Relaxed structures from a DFT study of Al on Cu's site at the 1/2⟨110⟩ 60° dislocation in Cu (Fm-3m)

They can include metastable forms and reference structures, such as a clean host or a free molecule. Learned potentials proposed many of the starting structures, and made any amorphous part.

The defect in the dipole's cell (AlCu629), relaxed in PBEsol with the first 426 atoms held:
630
Lattice="38.3183 0 -0.6299 1.134 24.7042 0.6525 0 0 7.559" pbc="T T T"
Cu 18.339 0.992 -0.262
Cu 37.302 9.267 -0.253
Cu 22.832 0.849 -0.23
Cu 27.319 0.823 -0.156
Cu 19.851 2.97 -0.183
Cu 34.447 11.239 -0.177
Cu 31.819 0.883 -0.057
Cu 24.316 2.868 -0.147
Cu 28.772 2.868 -0.083
Cu 25.798 4.902 -0.086
Cu 21.376 4.965 -0.121
Cu 16.905 5.121 -0.135
Cu 22.924 6.986 -0.073
Cu 27.272 6.958 -0.053
Cu 31.613 7.018 -0.056
Cu 18.603 7.118 -0.092
Cu 35.933 7.139 -0.117
Cu 33.022 9.123 -0.106
Cu 30.176 11.139 -0.064
Cu 31.607 13.244 -0.091
Cu 33.232 2.956 -0.027
Cu 37.722 3.107 0.033
Cu 30.205 4.933 -0.049
Cu 34.618 5.036 -0.019
Cu 24.434 9.028 -0.037
Cu 28.729 9.04 -0.048
Cu 20.152 9.137 -0.045
Cu 25.911 11.092 -0.016
Cu 21.645 11.161 -0.004
Cu 23.115 13.19 0.03
Cu 27.36 13.18 -0.005
Cu 28.777 15.287 0.007
Cu 30.151 17.4 0.036
Cu 24.568 15.238 0.063
Cu 20.353 15.375 0.083
Cu 25.974 17.339 0.115
Cu 21.868 17.389 0.132
Cu 24.024 19.441 0.17
Cu 28.649 19.459 0.201
Cu 1.882 7.311 0.271
Cu 25.514 21.459 0.269
Cu 22.476 23.546 0.329
Cu 30.078 21.494 0.379
Cu 26.986 23.493 0.387
Cu 31.522 23.528 0.525
Cu 0.779 5.183 0.729
Cu 3.948 3.23 0.837
Cu 20.588 0.906 1.011
Cu 16.083 1.089 0.986
Cu 11.574 1.232 0.953
Cu 8.514 3.272 1.002
Cu 5.376 5.264 1.049
Cu 25.073 0.823 1.06
Cu 22.087 2.905 1.091
Cu 26.544 2.857 1.143
Cu 17.604 3.058 1.067
Cu 13.071 3.241 1.051
Cu 19.151 5.034 1.129
Cu 14.624 5.216 1.125
Cu 9.965 5.306 1.124
Cu 38.073 7.225 1.056
Cu 35.164 9.186 1.094
Cu 33.741 13.292 1.095
Cu 29.57 0.842 1.157
Cu 34.068 0.947 1.237
Cu 31.001 2.902 1.207
Cu 23.59 4.921 1.154
Cu 28.002 4.907 1.194
Cu 32.408 4.977 1.225
Cu 20.756 7.04 1.176
Cu 25.098 6.959 1.198
Cu 29.444 6.98 1.209
Cu 33.777 7.071 1.185
Cu 16.478 7.215 1.163
Cu 8.213 7.37 1.197
Cu 12.332 7.409 1.169
Cu 26.582 9.021 1.222
Cu 22.288 9.067 1.22
Cu 30.876 9.075 1.191
Cu 18.027 9.23 1.212
Cu 13.807 9.441 1.219
Cu 28.043 11.108 1.226
Cu 32.311 11.181 1.15
Cu 29.481 13.21 1.22
Cu 30.89 15.311 1.211
Cu 32.265 17.403 1.168
Cu 35.471 3.026 1.258
Cu 36.843 5.107 1.274
Cu 23.778 11.107 1.253
Cu 19.519 11.247 1.256
Cu 15.279 11.455 1.26
Cu 25.239 13.164 1.277
Cu 20.992 13.262 1.296
Cu 16.753 13.47 1.3
Cu 22.46 15.28 1.336
Cu 26.672 15.254 1.301
Cu 18.243 15.485 1.344
Cu 4.005 7.338 1.35
Cu 23.921 17.324 1.386
Cu 28.05 17.378 1.352
Cu 19.789 17.499 1.393
Cu 15.524 17.684 1.382
Cu 26.353 19.438 1.435
Cu 21.692 19.502 1.432
Cu 17.148 19.687 1.429
Cu 30.935 19.482 1.532
Cu 23.237 21.484 1.509
Cu 18.7 21.659 1.49
Cu 14.21 21.822 1.469
Cu 15.713 23.815 1.548
Cu 27.796 21.473 1.567
Cu 24.729 23.501 1.611
Cu 20.22 23.628 1.573
Cu 32.362 21.517 1.75
Cu 29.252 23.505 1.707
Cu 33.785 23.576 1.852
Cu 1.669 3.186 1.986
Cu 13.827 1.177 2.232
Cu 6.231 3.251 2.2
Cu 3.078 5.236 2.17
Cu 22.832 0.849 2.29
Cu 18.339 0.992 2.257
Cu 19.851 2.97 2.336
Cu 15.343 3.156 2.32
Cu 10.794 3.279 2.294
Cu 37.302 9.267 2.267
Cu 34.447 11.239 2.343
Cu 27.319 0.823 2.363
Cu 24.316 2.868 2.373
Cu 28.772 2.868 2.437
Cu 25.798 4.902 2.434
Cu 21.376 4.965 2.399
Cu 16.905 5.121 2.384
Cu 7.662 5.286 2.365
Cu 12.299 5.29 2.387
Cu 22.924 6.986 2.447
Cu 18.603 7.118 2.427
Cu 35.933 7.139 2.403
Cu 14.389 7.326 2.424
Cu 10.282 7.41 2.438
Cu 33.022 9.123 2.414
Cu 31.607 13.244 2.429
Cu 33.018 15.344 2.383
Cu 31.819 0.883 2.463
Cu 33.232 2.956 2.492
Cu 30.205 4.933 2.47
Cu 34.618 5.036 2.501
Cu 27.272 6.958 2.466
Cu 31.613 7.018 2.463
Cu 6.117 7.343 2.503
Cu 24.434 9.028 2.483
Cu 28.729 9.04 2.472
Cu 20.152 9.137 2.475
Cu 15.915 9.339 2.473
Cu 11.7 9.499 2.49
Cu 25.911 11.092 2.504
Cu 30.176 11.139 2.456
Cu 21.645 11.161 2.515
Cu 17.398 11.351 2.517
Cu 13.156 11.537 2.525
Cu 23.115 13.19 2.549
Cu 27.36 13.18 2.514
Cu 28.777 15.287 2.526
Cu 37.722 3.107 2.552
Cu 18.872 13.364 2.558
Cu 14.627 13.561 2.56
Cu 24.568 15.238 2.583
Cu 20.353 15.375 2.603
Cu 16.121 15.583 2.602
Cu 25.974 17.339 2.635
Cu 30.151 17.4 2.555
Cu 21.868 17.389 2.652
Cu 17.672 17.601 2.65
Cu 24.025 19.441 2.689
Cu 28.649 19.459 2.72
Cu 19.401 19.596 2.692
Cu 14.919 19.76 2.68
Cu 16.449 21.751 2.742
Cu 1.882 7.311 2.79
Cu 25.514 21.459 2.788
Cu 20.964 21.561 2.758
Cu 22.476 23.546 2.849
Cu 17.964 23.725 2.821
Cu 13.468 23.881 2.791
Cu 30.078 21.494 2.898
Cu 26.986 23.493 2.907
Cu 31.522 23.528 3.045
Cu 0.779 5.183 3.249
Cu 3.948 3.23 3.357
Cu 20.588 0.906 3.531
Cu 16.083 1.089 3.505
Cu 11.574 1.232 3.472
Cu 8.514 3.272 3.521
Cu 25.073 0.823 3.579
Cu 22.087 2.905 3.61
Cu 17.604 3.058 3.587
Cu 13.071 3.241 3.571
Cu 19.151 5.034 3.649
Cu 14.624 5.216 3.644
Cu 5.376 5.264 3.569
Cu 9.965 5.306 3.644
Cu 38.073 7.225 3.576
Cu 35.164 9.186 3.614
Cu 33.741 13.292 3.615
Cu 29.57 0.842 3.676
Cu 26.544 2.857 3.662
Cu 31.001 2.902 3.727
Cu 23.59 4.921 3.674
Cu 28.002 4.907 3.713
Cu 32.408 4.977 3.744
Cu 20.756 7.04 3.696
Cu 25.098 6.959 3.718
Cu 29.444 6.98 3.729
Cu 33.777 7.071 3.705
Cu 16.478 7.215 3.683
Cu 8.213 7.37 3.717
Cu 12.332 7.409 3.689
Cu 26.582 9.021 3.741
Cu 22.288 9.067 3.739
Cu 30.876 9.075 3.711
Cu 18.027 9.23 3.732
Cu 13.807 9.441 3.739
Cu 28.043 11.108 3.746
Cu 32.311 11.181 3.669
Cu 29.481 13.21 3.74
Cu 30.89 15.311 3.731
Cu 32.265 17.403 3.688
Cu 34.068 0.947 3.757
Cu 35.471 3.026 3.777
Cu 36.843 5.107 3.793
Cu 23.778 11.107 3.772
Cu 19.519 11.247 3.776
Cu 15.279 11.455 3.779
Cu 25.239 13.164 3.796
Cu 20.992 13.262 3.816
Cu 16.753 13.47 3.819
Cu 26.672 15.254 3.821
Cu 4.005 7.338 3.87
Cu 22.46 15.28 3.855
Cu 18.243 15.485 3.864
Cu 23.921 17.324 3.905
Cu 28.05 17.378 3.872
Cu 19.789 17.499 3.913
Cu 15.524 17.684 3.902
Cu 17.148 19.687 3.948
Cu 26.353 19.438 3.955
Cu 21.692 19.502 3.951
Cu 23.237 21.484 4.028
Cu 18.7 21.659 4.01
Cu 14.21 21.822 3.989
Cu 30.935 19.482 4.052
Cu 27.796 21.473 4.087
Cu 24.729 23.501 4.13
Cu 20.22 23.628 4.093
Cu 15.713 23.815 4.068
Cu 29.252 23.505 4.226
Cu 32.362 21.517 4.27
Cu 33.785 23.576 4.372
Cu 1.669 3.186 4.505
Cu 6.231 3.251 4.719
Cu 3.078 5.236 4.69
Cu 22.832 0.849 4.81
Cu 18.339 0.992 4.777
Cu 13.827 1.177 4.751
Cu 15.343 3.156 4.84
Cu 10.794 3.279 4.814
Cu 37.302 9.267 4.786
Cu 27.319 0.823 4.883
Cu 24.316 2.868 4.892
Cu 19.851 2.97 4.856
Cu 21.376 4.965 4.919
Cu 16.905 5.121 4.904
Cu 7.662 5.286 4.885
Cu 12.299 5.29 4.907
Cu 18.603 7.118 4.947
Cu 35.933 7.139 4.922
Cu 14.389 7.326 4.943
Cu 33.022 9.123 4.934
Cu 34.447 11.239 4.862
Cu 31.607 13.244 4.948
Cu 33.018 15.344 4.902
Cu 31.819 0.883 4.982
Cu 28.772 2.868 4.956
Cu 33.232 2.956 5.012
Cu 25.798 4.902 4.953
Cu 30.205 4.933 4.99
Cu 34.618 5.036 5.02
Cu 22.924 6.986 4.966
Cu 27.272 6.958 4.986
Cu 31.613 7.018 4.983
Cu 6.117 7.343 5.022
Cu 10.282 7.41 4.958
Cu 24.434 9.028 5.003
Cu 28.729 9.04 4.992
Cu 20.152 9.137 4.994
Cu 15.915 9.339 4.992
Cu 11.7 9.499 5.01
Cu 25.911 11.092 5.023
Cu 30.176 11.139 4.975
Cu 21.645 11.161 5.035
Cu 17.398 11.351 5.037
Cu 13.156 11.537 5.045
Cu 27.36 13.18 5.034
Cu 28.777 15.287 5.046
Cu 37.722 3.107 5.072
Cu 23.115 13.19 5.069
Cu 18.872 13.364 5.078
Cu 14.627 13.561 5.08
Cu 24.568 15.238 5.102
Cu 20.353 15.375 5.122
Cu 16.121 15.583 5.122
Cu 30.151 17.4 5.075
Cu 25.974 17.339 5.155
Cu 21.868 17.389 5.172
Cu 17.672 17.601 5.17
Cu 24.024 19.441 5.209
Cu 28.649 19.459 5.24
Cu 19.401 19.596 5.211
Cu 14.919 19.76 5.199
Cu 1.882 7.311 5.31
Cu 25.514 21.459 5.308
Cu 20.964 21.561 5.278
Cu 16.449 21.751 5.262
Cu 17.964 23.725 5.341
Cu 13.468 23.881 5.311
Cu 30.078 21.494 5.418
Cu 22.476 23.546 5.368
Cu 26.986 23.493 5.427
Cu 31.522 23.528 5.564
Cu 0.779 5.183 5.768
Cu 3.948 3.23 5.877
Cu 16.083 1.089 6.025
Cu 11.574 1.232 5.992
Cu 8.514 3.272 6.041
Cu 25.073 0.823 6.099
Cu 20.588 0.906 6.05
Cu 22.087 2.905 6.13
Cu 17.604 3.058 6.107
Cu 13.071 3.241 6.09
Cu 5.376 5.264 6.088
Cu 38.073 7.225 6.096
Cu 35.164 9.186 6.133
Cu 33.741 13.292 6.134
Cu 29.57 0.842 6.196
Cu 26.544 2.857 6.182
Cu 31.001 2.902 6.247
Cu 23.59 4.921 6.194
Cu 28.002 4.907 6.233
Cu 19.151 5.034 6.168
Cu 14.624 5.216 6.164
Cu 9.965 5.306 6.164
Cu 20.756 7.04 6.215
Cu 25.098 6.959 6.237
Cu 29.444 6.98 6.249
Cu 33.777 7.071 6.224
Cu 16.478 7.215 6.202
Cu 8.213 7.37 6.236
Cu 12.332 7.409 6.209
Cu 30.876 9.075 6.231
Cu 32.311 11.181 6.189
Cu 32.265 17.403 6.207
Cu 34.068 0.947 6.277
Cu 35.471 3.026 6.297
Cu 32.408 4.977 6.264
Cu 36.843 5.107 6.313
Cu 26.582 9.021 6.261
Cu 22.288 9.067 6.259
Cu 18.027 9.23 6.251
Cu 13.807 9.441 6.258
Cu 23.778 11.107 6.292
Cu 28.043 11.108 6.265
Cu 19.519 11.247 6.296
Cu 15.279 11.455 6.299
Cu 25.239 13.164 6.316
Cu 29.481 13.21 6.259
Cu 20.992 13.262 6.335
Cu 16.753 13.47 6.339
Cu 26.672 15.254 6.34
Cu 30.89 15.311 6.251
Cu 4.005 7.338 6.389
Cu 22.46 15.28 6.375
Cu 18.243 15.485 6.384
Cu 23.921 17.324 6.425
Cu 28.05 17.378 6.392
Cu 19.789 17.499 6.433
Cu 15.524 17.684 6.422
Cu 26.353 19.438 6.475
Cu 21.692 19.502 6.471
Cu 17.148 19.687 6.468
Cu 23.237 21.484 6.548
Cu 18.7 21.659 6.53
Cu 14.21 21.822 6.509
Cu 30.935 19.482 6.572
Cu 27.796 21.473 6.606
Cu 24.729 23.501 6.65
Cu 20.22 23.628 6.614
Cu 15.713 23.815 6.588
Cu 29.252 23.505 6.746
Cu 32.362 21.517 6.789
Cu 33.785 23.576 6.892
Cu 1.669 3.186 7.025
Cu 6.231 3.251 7.239
Cu 3.078 5.236 7.209
Cu 13.827 1.177 7.271
Cu 10.794 3.279 7.334
Cu 15.343 3.156 7.359
Cu 7.662 5.286 7.405
Cu 12.299 5.29 7.426
Cu 33.018 15.344 7.422
Cu 6.117 7.343 7.542
Cu 14.389 7.326 7.463
Cu 10.282 7.41 7.478
Cu 15.915 9.339 7.512
Cu 11.7 9.499 7.53
Cu 17.398 11.351 7.556
Cu 13.156 11.537 7.565
Cu 18.872 13.364 7.599
Cu 14.627 13.561 7.599
Cu 16.121 15.583 7.641
Cu 17.672 17.601 7.689
Cu 19.401 19.596 7.732
Cu 14.919 19.76 7.72
Cu 20.964 21.561 7.798
Cu 16.449 21.751 7.781
Cu 13.468 23.881 7.83
Cu 17.964 23.725 7.86
Cu 36.321 1.028 0.007
Cu 33.237 19.515 0.436
Cu 34.637 21.572 0.59
Cu 36.043 23.651 0.636
Cu 2.518 1.181 0.719
Cu 37.768 19.652 0.664
Cu 39.144 21.736 0.676
Cu 36.515 17.537 0.844
Cu 7.054 1.239 0.866
Cu 38.009 13.445 0.908
Cu 36.582 11.313 0.998
Cu 35.153 15.407 1.004
Cu 9.595 9.492 1.25
Cu 5.38 9.432 1.329
Cu 6.792 11.532 1.327
Cu 11.032 11.574 1.276
Cu 8.231 13.635 1.325
Cu 12.496 13.624 1.303
Cu 9.699 15.72 1.334
Cu 13.988 15.659 1.338
Cu 6.857 17.767 1.34
Cu 3.875 19.79 1.328
Cu 2.232 23.815 1.327
Cu 2.533 11.46 1.442
Cu 3.965 13.564 1.394
Cu 1.105 15.569 1.447
Cu 5.408 15.658 1.351
Cu 2.486 17.685 1.358
Cu 11.191 17.778 1.36
Cu 8.296 19.839 1.366
Cu 12.705 19.812 1.406
Cu 5.295 21.855 1.356
Cu 9.755 21.884 1.421
Cu 6.733 23.907 1.412
Cu 1.119 9.351 1.524
Cu 11.227 23.914 1.505
Cu 0.259 1.111 1.93
Cu 35.525 19.576 1.856
Cu 36.898 21.654 1.904
Cu 38.298 23.735 1.927
Cu 38.655 17.617 2.031
Cu 4.785 1.22 2.052
Cu 9.319 1.249 2.18
Cu 38.715 11.395 2.163
Cu 37.286 15.492 2.157
Cu 34.388 17.446 2.242
Cu 35.876 13.362 2.262
Cu 36.32 1.027 2.527
Cu 7.491 9.458 2.54
Cu 4.665 11.499 2.634
Cu 8.911 11.564 2.556
Cu 6.099 13.599 2.611
Cu 10.363 13.648 2.569
Cu 7.554 15.702 2.6
Cu 11.846 15.705 2.594
Al 4.671 17.732 2.609
Cu 13.361 17.744 2.632
Cu 9.021 17.787 2.611
Cu 1.666 19.724 2.58
Cu 6.096 19.829 2.609
Cu 10.5 19.838 2.647
Cu 3.063 21.808 2.59
Cu 7.53 21.883 2.647
Cu 4.482 23.875 2.624
Cu 3.255 9.404 2.669
Cu 1.825 13.512 2.717
Cu 3.247 15.616 2.653
Cu 11.982 21.867 2.71
Cu 8.985 23.921 2.724
Cu 33.238 19.514 2.955
Cu 34.637 21.572 3.109
Cu 2.518 1.181 3.239
Cu 37.768 19.652 3.183
Cu 39.144 21.736 3.195
Cu 36.043 23.651 3.155
Cu 7.055 1.239 3.386
Cu 38.009 13.445 3.428
Cu 36.515 17.537 3.364
Cu 36.582 11.313 3.517
Cu 35.153 15.407 3.524
Cu 5.38 9.432 3.849
Cu 9.596 9.492 3.769
Cu 6.792 11.532 3.846
Cu 11.032 11.574 3.796
Cu 8.231 13.635 3.844
Cu 12.496 13.624 3.822
Cu 2.232 23.815 3.847
Cu 3.964 13.563 3.914
Cu 5.406 15.658 3.885
Cu 9.699 15.72 3.853
Cu 13.988 15.658 3.857
Cu 2.488 17.684 3.891
Cu 6.857 17.766 3.874
Cu 11.191 17.778 3.88
Cu 3.875 19.79 3.861
Cu 8.296 19.839 3.887
Cu 12.705 19.812 3.926
Cu 5.295 21.855 3.876
Cu 9.755 21.884 3.941
Cu 6.733 23.907 3.932
Cu 1.119 9.351 4.044
Cu 2.533 11.459 3.963
Cu 1.105 15.569 3.967
Cu 11.227 23.914 4.025
Cu 0.259 1.112 4.449
Cu 35.525 19.575 4.375
Cu 36.897 21.654 4.423
Cu 38.298 23.736 4.447
Cu 4.785 1.219 4.572
Cu 38.654 17.62 4.552
Cu 9.318 1.248 4.7
Cu 38.716 11.396 4.682
Cu 37.288 15.493 4.677
Cu 35.876 13.362 4.782
Cu 34.388 17.446 4.761
Cu 36.32 1.028 5.046
Cu 7.492 9.458 5.059
Cu 8.912 11.564 5.075
Cu 6.102 13.599 5.133
Cu 10.363 13.648 5.088
Cu 7.555 15.701 5.121
Cu 11.846 15.705 5.113
Cu 4.67 17.731 5.139
Cu 9.022 17.784 5.133
Cu 1.666 19.725 5.101
Cu 6.086 19.817 5.132
Cu 3.06 21.808 5.112
Cu 4.481 23.872 5.144
Cu 3.255 9.405 5.189
Cu 4.666 11.501 5.154
Cu 1.828 13.518 5.236
Cu 3.252 15.628 5.175
Cu 13.362 17.744 5.151
Cu 10.497 19.837 5.167
Cu 7.524 21.875 5.167
Cu 11.981 21.866 5.23
Cu 8.982 23.918 5.244
Cu 33.237 19.515 5.475
Cu 34.637 21.572 5.629
Cu 37.767 19.653 5.703
Cu 39.142 21.736 5.715
Cu 36.043 23.651 5.675
Cu 2.518 1.18 5.758
Cu 7.054 1.238 5.906
Cu 38.011 13.447 5.948
Cu 36.512 17.538 5.883
Cu 36.583 11.314 6.037
Cu 35.153 15.407 6.043
Cu 9.596 9.492 6.289
Cu 11.032 11.574 6.316
Cu 12.496 13.624 6.342
Cu 5.38 9.432 6.369
Cu 6.793 11.53 6.366
Cu 3.966 13.568 6.434
Cu 8.233 13.634 6.364
Cu 5.407 15.668 6.397
Cu 9.701 15.718 6.373
Cu 13.988 15.659 6.377
Cu 2.495 17.688 6.404
Cu 6.847 17.762 6.386
Cu 11.194 17.778 6.4
Cu 3.874 19.78 6.375
Cu 8.291 19.834 6.406
Cu 12.705 19.812 6.445
Cu 5.292 21.85 6.396
Cu 2.23 23.816 6.366
Cu 2.533 11.462 6.482
Cu 1.108 15.573 6.486
Cu 9.751 21.881 6.461
Cu 6.731 23.903 6.452
Cu 11.226 23.913 6.544
Cu 1.119 9.352 6.564
Cu 35.524 19.576 6.895
Cu 36.897 21.654 6.944
Cu 0.259 1.112 6.97
Cu 38.298 23.736 6.966
Cu 4.785 1.219 7.091
Cu 38.653 17.62 7.067
Cu 9.318 1.248 7.219
Cu 38.716 11.397 7.202
Cu 37.287 15.493 7.196
Cu 35.876 13.362 7.301
Cu 34.388 17.446 7.282
Cu 7.492 9.457 7.58
Cu 8.912 11.564 7.595
Cu 6.102 13.599 7.648
Cu 10.363 13.648 7.609
Cu 7.555 15.701 7.638
Cu 11.846 15.705 7.633
Cu 4.669 17.732 7.639
Cu 9.023 17.783 7.648
Cu 1.666 19.724 7.618
Cu 6.087 19.817 7.646
Cu 3.059 21.808 7.627
Cu 3.255 9.405 7.708
Cu 4.666 11.501 7.673
Cu 3.253 15.629 7.689
Cu 13.362 17.744 7.671
Cu 10.497 19.837 7.686
Cu 7.524 21.876 7.687
Cu 11.981 21.866 7.749
Cu 4.481 23.873 7.663
Cu 1.828 13.519 7.756
Cu 8.981 23.918 7.763

The defect in the perfect supercell (AlCu242), relaxed in PBEsol with the first 39 atoms held:
243
Lattice="19.6389 0 1.2598 10.9105 18.5157 1.2598 0 0 7.559" pbc="T T T"
Cu 6.546 6.172 1.26
Cu 8.001 8.229 1.26
Cu 7.274 4.115 2.52
Cu 8.728 6.172 2.52
Cu 5.819 8.229 2.52
Cu 10.183 8.229 2.52
Cu 16.002 10.287 2.52
Cu 20.366 10.287 2.52
Cu 17.457 12.344 2.52
Cu 18.912 14.401 2.52
Cu 6.546 6.172 3.78
Cu 8.001 8.229 3.78
Cu 18.184 10.287 3.78
Cu 22.548 10.287 3.78
Cu 19.639 12.344 3.78
Cu 7.274 4.115 5.039
Cu 8.728 6.172 5.039
Cu 5.819 8.229 5.039
Cu 10.183 8.229 5.039
Cu 16.002 10.287 5.039
Cu 20.366 10.287 5.039
Cu 17.457 12.344 5.039
Cu 18.912 14.401 5.039
Cu 6.546 6.172 6.299
Cu 8.001 8.229 6.299
Cu 18.184 10.287 6.299
Cu 22.548 10.287 6.299
Cu 19.639 12.344 6.299
Cu 7.274 4.115 7.559
Cu 8.728 6.172 7.559
Cu 5.819 8.229 7.559
Cu 10.183 8.229 7.559
Cu 16.002 10.287 7.559
Cu 20.366 10.287 7.559
Cu 17.457 12.344 7.559
Cu 18.912 14.401 7.559
Cu 18.184 10.287 8.819
Cu 22.548 10.287 8.819
Cu 19.639 12.344 8.819
Cu 0.018 -0.002 0.006
Cu 2.193 -0.002 1.262
Cu 6.548 0 1.259
Cu 10.906 0 1.26
Cu 15.258 0.001 1.267
Cu 3.641 2.058 1.26
Cu 8.001 2.058 1.26
Cu 12.361 2.058 1.259
Cu 16.722 2.073 1.265
Cu 5.092 4.115 1.26
Cu 9.455 4.115 1.26
Cu 13.818 4.118 1.259
Cu 10.91 6.172 1.259
Cu 15.274 6.177 1.259
Cu 12.365 8.229 1.259
Cu 9.456 10.284 1.26
Cu 13.82 10.287 1.259
Cu 10.911 12.34 1.26
Cu 12.367 14.398 1.26
Cu 4.372 0 2.52
Cu 8.726 0 2.519
Cu 13.082 0.002 2.522
Cu 17.457 -0.001 2.529
Cu 1.457 2.054 2.519
Cu 5.821 2.058 2.52
Cu 10.181 2.058 2.519
Cu 14.539 2.064 2.52
Cu 18.912 2.058 2.521
Cu 2.908 4.113 2.519
Cu 11.636 4.115 2.519
Cu 15.997 4.125 2.521
Cu 20.366 4.113 2.519
Cu 4.364 6.172 2.52
Cu 13.092 6.174 2.519
Cu 17.457 6.176 2.519
Cu 21.821 6.172 2.519
Cu 14.547 8.232 2.518
Cu 18.912 8.231 2.52
Cu 23.276 8.23 2.52
Cu 7.273 10.286 2.52
Cu 11.638 10.284 2.519
Cu 24.73 10.287 2.52
Cu 8.729 12.34 2.52
Cu 13.094 12.342 2.519
Cu 21.821 12.344 2.52
Cu 26.185 12.342 2.52
Cu 10.188 14.391 2.522
Cu 14.549 14.401 2.519
Cu 23.274 14.4 2.52
Cu 27.641 14.394 2.521
Cu 29.101 16.442 2.527
Cu 11.647 16.453 2.521
Cu 16.005 16.459 2.519
Cu 20.364 16.458 2.519
Cu 24.724 16.457 2.52
Cu 2.193 -0.002 3.777
Cu 6.549 0 3.78
Cu 10.903 0.001 3.779
Cu 15.267 0.006 3.779
Cu 3.64 2.058 3.779
Cu 8.001 2.057 3.78
Cu 12.36 2.06 3.779
Cu 16.722 2.064 3.778
Cu 5.092 4.115 3.779
Cu 9.456 4.114 3.779
Cu 13.816 4.119 3.779
Cu 18.181 4.116 3.778
Cu 10.91 6.172 3.779
Cu 15.272 6.179 3.779
Cu 19.639 6.171 3.779
Cu 12.365 8.23 3.779
Cu 16.729 8.232 3.779
Cu 21.094 8.229 3.779
Cu 9.456 10.284 3.78
Cu 13.82 10.286 3.78
Cu 10.913 12.337 3.78
Cu 15.275 12.345 3.78
Cu 24.003 12.345 3.78
Cu 12.369 14.397 3.78
Cu 16.73 14.402 3.78
Cu 21.093 14.401 3.78
Cu 25.459 14.402 3.78
Cu 13.826 16.456 3.78
Cu 18.185 16.459 3.779
Cu 22.545 16.459 3.779
Cu 26.911 16.456 3.783
Cu 10.918 18.51 3.779
Cu 0.017 -0.001 5.032
Cu 4.369 0 5.039
Cu 8.726 0 5.04
Cu 13.082 0.002 5.036
Cu 17.457 0.001 5.029
Cu 1.461 2.059 5.038
Cu 5.821 2.058 5.039
Cu 10.181 2.058 5.039
Cu 14.539 2.064 5.038
Cu 18.913 2.06 5.035
Cu 2.911 4.116 5.039
Cu 11.636 4.115 5.04
Cu 15.998 4.125 5.036
Cu 20.366 4.114 5.039
Cu 4.364 6.172 5.039
Cu 13.091 6.174 5.04
Cu 17.457 6.176 5.039
Cu 21.821 6.172 5.039
Cu 14.547 8.232 5.04
Cu 18.912 8.23 5.039
Cu 23.276 8.229 5.039
Cu 7.273 10.285 5.039
Cu 11.638 10.284 5.04
Cu 24.73 10.287 5.04
Cu 8.729 12.34 5.04
Cu 13.094 12.342 5.04
Cu 21.821 12.345 5.04
Cu 26.186 12.345 5.04
Cu 10.188 14.391 5.038
Cu 14.549 14.401 5.04
Cu 23.277 14.403 5.039
Cu 27.643 14.4 5.04
Cu 11.646 16.452 5.038
Cu 16.005 16.458 5.039
Cu 20.365 16.459 5.039
Cu 24.729 16.462 5.04
Cu 29.103 16.452 5.04
Cu 2.192 0.002 6.299
Cu 6.547 0 6.299
Cu 10.906 -0.001 6.299
Cu 15.257 0.002 6.292
Cu 3.642 2.059 6.299
Cu 8.001 2.058 6.299
Cu 12.361 2.058 6.299
Cu 16.723 2.074 6.291
Cu 5.093 4.116 6.299
Cu 9.455 4.115 6.299
Cu 13.818 4.118 6.299
Cu 18.184 4.122 6.298
Cu 10.91 6.172 6.299
Cu 15.274 6.176 6.299
Cu 19.64 6.174 6.299
Cu 12.365 8.229 6.3
Cu 16.73 8.232 6.299
Cu 21.094 8.23 6.299
Cu 9.456 10.284 6.299
Cu 13.82 10.287 6.3
Cu 10.911 12.339 6.3
Cu 15.275 12.344 6.3
Cu 24.003 12.345 6.3
Cu 12.368 14.398 6.3
Cu 16.731 14.401 6.299
Cu 21.093 14.402 6.299
Cu 25.458 14.403 6.3
Cu 13.825 16.458 6.299
Cu 18.185 16.458 6.299
Cu 22.545 16.459 6.299
Cu 26.912 16.458 6.297
Cu 4.369 0.001 7.559
Cu 8.728 0 7.559
Cu 13.083 -0.001 7.559
Al 17.457 0 7.559
Cu 1.462 2.059 7.559
Cu 5.821 2.058 7.559
Cu 10.181 2.058 7.559
Cu 14.54 2.062 7.558
Cu 18.921 2.072 7.558
Cu 2.912 4.115 7.559
Cu 11.637 4.115 7.558
Cu 16.001 4.123 7.558
Cu 20.371 4.121 7.558
Cu 4.365 6.172 7.559
Cu 13.092 6.173 7.558
Cu 17.457 6.178 7.559
Cu 21.823 6.175 7.559
Cu 14.547 8.231 7.559
Cu 18.912 8.231 7.559
Cu 23.276 8.23 7.559
Cu 7.273 10.285 7.559
Cu 11.638 10.285 7.559
Cu 24.73 10.286 7.559
Cu 8.728 12.338 7.559
Cu 13.093 12.343 7.559
Cu 21.821 12.344 7.559
Cu 26.184 12.342 7.559
Cu 10.185 14.393 7.559
Cu 14.549 14.401 7.559
Cu 23.274 14.401 7.559
Cu 27.64 14.395 7.559
Cu 29.102 16.443 7.553
Cu 11.645 16.454 7.559
Cu 16.005 16.459 7.559
Cu 20.364 16.458 7.559
Cu 24.724 16.458 7.559
Cu 18.184 4.122 8.818
Cu 19.64 6.174 8.819
Cu 16.729 8.232 8.819
Cu 21.094 8.23 8.819
Cu 15.275 12.344 8.819
Cu 24.001 12.342 8.819
Cu 16.731 14.401 8.819
Cu 21.092 14.401 8.819
Cu 25.453 14.395 8.819
Cu 26.903 16.445 8.82
Cu 13.825 16.458 8.819
Cu 18.184 16.458 8.819
Cu 22.543 16.457 8.819
